Relaxed crystal structures

Rh2VSi (I4/mmm), relaxed in r2SCAN:
{"group": "I4/mmm", "cell": {"a": 3.868, "c": 7.021}, "sites": [["Rh", "4d", 0, 0.5, 0.25], ["V", "2a", 0, 0, 0], ["Si", "2b", 0, 0, 0.5]]}

V4Co11Si5 (I4/m), relaxed in r2SCAN:
{"group": "I4/m", "cell": {"a": 8.876, "c": 5.606}, "sites": [["Co", "2a", 0, 0, 0], ["V", "8h", 0.3995, 0.2001, 0], ["Si", "2b", 0, 0, 0.5], ["Si", "8h", 0.1004, 0.2984, 0], ["Co", "16i", 0.2006, 0.1002, 0.2513], ["Co", "4d", 0, 0.5, 0.25]]}

V2Co5Si3 (I4/m), relaxed in r2SCAN:
{"group": "I4/m", "cell": {"a": 8.871, "c": 5.609}, "sites": [["Si", "2a", 0, 0, 0], ["V", "8h", 0.3981, 0.2014, 0], ["Si", "2b", 0, 0, 0.5], ["Si", "8h", 0.1044, 0.3048, 0], ["Co", "16i", 0.1951, 0.0967, 0.2426], ["Co", "4d", 0, 0.5, 0.25]]}
